Relaxed structures from a DFT study of SiCl2I adsorbed on Si-terminated Mo5Si3(110)

They can include metastable forms and reference structures, such as a clean host or a free molecule. Learned potentials proposed many of the starting structures, and made any amorphous part.

A slab (Cl2IMo30Si25), relaxed in rev-vdW-DF2 with the first 21 atoms held:
58
Lattice="10.0396 0 0 -0.743 10.012 0 0 0 22.5" pbc="T T F"
Si 9.141 0.834 6
Si 7.344 2.503 6
Si 5.547 4.172 6
Si 3.75 5.84 6
Si 1.953 7.509 6
Si 0.156 9.178 6
Mo 6.842 0.161 7.01
Mo 1.4 1.508 7.01
Mo 3.248 3.498 7.01
Mo 7.846 4.845 7.01
Mo -0.346 6.835 7.01
Mo 4.251 8.183 7.01
Si 4.121 0.834 7.129
Si 0.527 4.172 7.129
Si 6.973 7.509 7.129
Mo 8.93 2.409 8.058
Mo 5.758 2.597 8.058
Mo 5.335 5.746 8.058
Mo 2.164 5.935 8.058
Mo 1.741 9.083 8.058
Mo 8.61 9.272 8.058
Si 0.775 0.841 9.39
Si 7.462 0.838 9.377
Mo 1.415 3.347 9.43
Si 3.874 4.167 9.383
Si 7.212 4.163 9.377
Mo -0.36 4.995 9.395
Mo 7.859 6.685 9.396
Si 0.286 7.518 9.378
Si 3.63 7.512 9.384
Mo 6.082 8.337 9.428
Mo 5.008 0.009 9.464
Mo 3.228 1.66 9.46
Mo 8.938 2.401 10.738
Mo 5.329 5.761 10.732
Mo 2.175 5.921 10.73
Mo 8.59 9.281 10.729
Mo 5.727 2.567 10.754
Mo 1.767 9.115 10.758
Si 0.448 4.242 11.745
Mo 7.838 4.83 11.714
Mo -0.341 6.834 11.715
Si 7.06 7.424 11.746
Mo 6.874 0.118 11.808
Mo 1.371 1.536 11.848
Mo 3.219 3.54 11.825
Mo 4.295 8.176 11.831
Si 4.092 0.849 11.862
Si 1.94 7.5 12.749
Si 9.134 0.828 12.802
Si 7.33 2.506 12.781
Si 5.565 4.17 12.779
Si 3.762 5.857 12.798
Si 0.143 9.153 12.758
Cl 5.339 9.068 13.933
I 2.103 2.753 14.281
Si 4.423 0.951 14.359
Cl 2.412 9.507 15.328

A slab (Cl2IMo30Si25), relaxed in rev-vdW-DF2 with the first 21 atoms held:
58
Lattice="10.0396 0 0 -0.743 10.012 0 0 0 22.5" pbc="T T F"
Si 9.141 0.834 6
Si 7.344 2.503 6
Si 5.547 4.172 6
Si 3.75 5.84 6
Si 1.953 7.509 6
Si 0.156 9.178 6
Mo 6.842 0.161 7.01
Mo 1.4 1.508 7.01
Mo 3.248 3.498 7.01
Mo 7.846 4.845 7.01
Mo -0.346 6.835 7.01
Mo 4.251 8.183 7.01
Si 4.121 0.834 7.129
Si 0.527 4.172 7.129
Si 6.973 7.509 7.129
Mo 8.93 2.409 8.058
Mo 5.758 2.597 8.058
Mo 5.335 5.746 8.058
Mo 2.164 5.935 8.058
Mo 1.741 9.083 8.058
Mo 8.61 9.272 8.058
Mo 5 0.009 9.423
Si 0.771 0.836 9.378
Si 7.465 0.836 9.374
Mo 3.235 1.652 9.422
Mo 1.407 3.352 9.425
Si 3.876 4.174 9.378
Si 7.234 4.187 9.412
Mo -0.36 4.992 9.45
Si 0.263 7.494 9.393
Si 3.63 7.502 9.378
Mo 6.09 8.323 9.424
Mo 7.856 6.681 9.457
Mo 8.926 2.44 10.739
Mo 5.745 2.587 10.694
Mo 5.38 5.739 10.748
Mo 2.134 5.921 10.72
Mo 1.735 9.085 10.711
Mo 8.597 9.246 10.725
Mo 6.821 0.103 11.711
Mo 1.405 1.536 11.729
Mo 3.21 3.478 11.72
Mo 4.271 8.177 11.727
Si 4.116 0.828 11.825
Si 0.52 4.179 11.824
Si 6.982 7.495 11.829
Mo -0.322 6.896 11.91
Mo 7.829 4.781 11.953
Si 9.129 0.833 12.718
Si 7.268 2.386 12.742
Si 3.745 5.825 12.727
Si 2.014 7.516 12.738
Si 5.47 4.107 12.764
Si 0.184 9.257 12.764
Si 9.352 6.986 14.361
I 8.286 4.636 14.836
Cl 7.873 8.193 15.25
Cl 0.849 7.057 15.797

A slab (Cl2IMo30Si25), relaxed in rev-vdW-DF2 with the first 21 atoms held:
58
Lattice="10.0396 0 0 -0.743 10.012 0 0 0 22.5" pbc="T T F"
Si 9.141 0.834 6
Si 7.344 2.503 6
Si 5.547 4.172 6
Si 3.75 5.84 6
Si 1.953 7.509 6
Si 0.156 9.178 6
Mo 6.842 0.161 7.01
Mo 1.4 1.508 7.01
Mo 3.248 3.498 7.01
Mo 7.846 4.845 7.01
Mo -0.346 6.835 7.01
Mo 4.251 8.183 7.01
Si 4.121 0.834 7.129
Si 0.527 4.172 7.129
Si 6.973 7.509 7.129
Mo 8.93 2.409 8.058
Mo 5.758 2.597 8.058
Mo 5.335 5.746 8.058
Mo 2.164 5.935 8.058
Mo 1.741 9.083 8.058
Mo 8.61 9.272 8.058
Mo 5 0.015 9.424
Si 0.785 0.848 9.408
Si 7.468 0.837 9.377
Si 3.86 4.158 9.381
Si 7.23 4.162 9.379
Mo -0.355 4.987 9.425
Mo 7.853 6.684 9.425
Si 0.284 7.508 9.377
Si 3.617 7.516 9.381
Mo 6.085 8.326 9.425
Mo 3.232 1.653 9.456
Mo 1.41 3.346 9.454
Mo 8.967 2.399 10.748
Mo 5.735 2.587 10.724
Mo 5.339 5.745 10.697
Mo 2.159 5.909 10.73
Mo 1.726 9.122 10.745
Mo 8.59 9.251 10.694
Mo 6.789 0.132 11.715
Mo 7.861 4.841 11.733
Mo -0.369 6.787 11.716
Mo 4.24 8.193 11.74
Si 4.119 0.836 11.826
Si 0.531 4.173 11.824
Si 6.963 7.5 11.836
Mo 1.361 1.47 11.933
Mo 3.28 3.527 11.873
Si 7.335 2.484 12.729
Si 5.6 4.204 12.75
Si 1.934 7.504 12.729
Si 9.046 0.744 12.755
Si 3.783 5.892 12.752
Si 0.074 9.082 12.758
Si 3.024 3.197 14.305
Cl 1.495 1.661 14.56
Cl 4.544 2.386 15.506
I 2.07 5.039 15.744

A slab (Cl2IMo30Si25), relaxed in rev-vdW-DF2 with the first 21 atoms held:
58
Lattice="10.0396 0 0 -0.743 10.012 0 0 0 22.5" pbc="T T F"
Si 9.141 0.834 6
Si 7.344 2.503 6
Si 5.547 4.172 6
Si 3.75 5.84 6
Si 1.953 7.509 6
Si 0.156 9.178 6
Mo 6.842 0.161 7.01
Mo 1.4 1.508 7.01
Mo 3.248 3.498 7.01
Mo 7.846 4.845 7.01
Mo -0.346 6.835 7.01
Mo 4.251 8.183 7.01
Si 4.121 0.834 7.129
Si 0.527 4.172 7.129
Si 6.973 7.509 7.129
Mo 8.93 2.409 8.058
Mo 5.758 2.597 8.058
Mo 5.335 5.746 8.058
Mo 2.164 5.935 8.058
Mo 1.741 9.083 8.058
Mo 8.61 9.272 8.058
Mo 5.005 0.01 9.45
Si 0.776 0.831 9.378
Si 7.455 0.817 9.393
Mo 3.239 1.651 9.425
Mo 1.409 3.349 9.422
Si 3.876 4.175 9.378
Si 7.213 4.176 9.377
Mo -0.361 4.987 9.423
Mo 7.849 6.69 9.423
Si 0.282 7.507 9.374
Si 3.64 7.524 9.412
Mo 6.081 8.329 9.457
Mo 8.932 2.402 10.711
Mo 5.748 2.566 10.72
Mo 5.326 5.791 10.748
Mo 2.155 5.921 10.694
Mo 1.773 9.082 10.739
Mo 8.585 9.258 10.725
Mo 1.428 1.515 11.729
Mo 3.231 3.459 11.721
Mo 7.839 4.863 11.726
Mo -0.403 6.809 11.71
Si 4.129 0.829 11.823
Si 0.522 4.165 11.825
Si 6.959 7.517 11.829
Mo 6.902 0.189 11.911
Mo 4.187 8.162 11.952
Si 7.347 2.564 12.739
Si 5.532 4.166 12.728
Si 1.841 7.424 12.742
Si 0.155 9.165 12.718
Si 9.219 0.869 12.764
Si 3.691 5.759 12.764
Si 6.274 9.842 14.361
I 3.999 8.62 14.834
Cl 7.57 8.439 15.246
Cl 6.987 1.363 15.804

A slab (Cl2IMo30Si25), relaxed in rev-vdW-DF2 with the first 21 atoms held:
58
Lattice="10.0396 0 0 -0.743 10.012 0 0 0 22.5" pbc="T T F"
Si 9.141 0.834 6
Si 7.344 2.503 6
Si 5.547 4.172 6
Si 3.75 5.84 6
Si 1.953 7.509 6
Si 0.156 9.178 6
Mo 6.842 0.161 7.01
Mo 1.4 1.508 7.01
Mo 3.248 3.498 7.01
Mo 7.846 4.845 7.01
Mo -0.346 6.835 7.01
Mo 4.251 8.183 7.01
Si 4.121 0.834 7.129
Si 0.527 4.172 7.129
Si 6.973 7.509 7.129
Mo 8.93 2.409 8.058
Mo 5.758 2.597 8.058
Mo 5.335 5.746 8.058
Mo 2.164 5.935 8.058
Mo 1.741 9.083 8.058
Mo 8.61 9.272 8.058
Mo 5.001 0.014 9.425
Si 0.788 0.85 9.412
Si 7.47 0.836 9.378
Mo 3.234 1.655 9.45
Si 3.858 4.157 9.393
Si 7.225 4.165 9.378
Mo -0.355 4.986 9.424
Mo 7.851 6.684 9.423
Si 0.277 7.511 9.374
Si 3.622 7.51 9.378
Mo 6.086 8.326 9.422
Mo 1.411 3.343 9.457
Mo 8.975 2.402 10.748
Mo 5.728 2.583 10.72
Mo 5.329 5.747 10.712
Mo 2.152 5.908 10.725
Mo 1.737 9.115 10.739
Mo 8.596 9.261 10.693
Mo 6.804 0.141 11.72
Mo 7.865 4.84 11.727
Mo -0.368 6.777 11.711
Mo 4.256 8.211 11.729
Si 4.114 0.842 11.823
Si 0.536 4.158 11.829
Si 6.966 7.503 11.825
Mo 3.273 3.56 11.91
Mo 1.383 1.443 11.953
Si 7.34 2.488 12.727
Si 5.609 4.178 12.739
Si 1.94 7.507 12.717
Si 0.079 9.061 12.742
Si 9.064 0.769 12.763
Si 3.778 5.92 12.765
Si 2.902 3.653 14.36
I 1.844 1.299 14.836
Cl 1.414 4.852 15.246
Cl 4.434 3.735 15.802
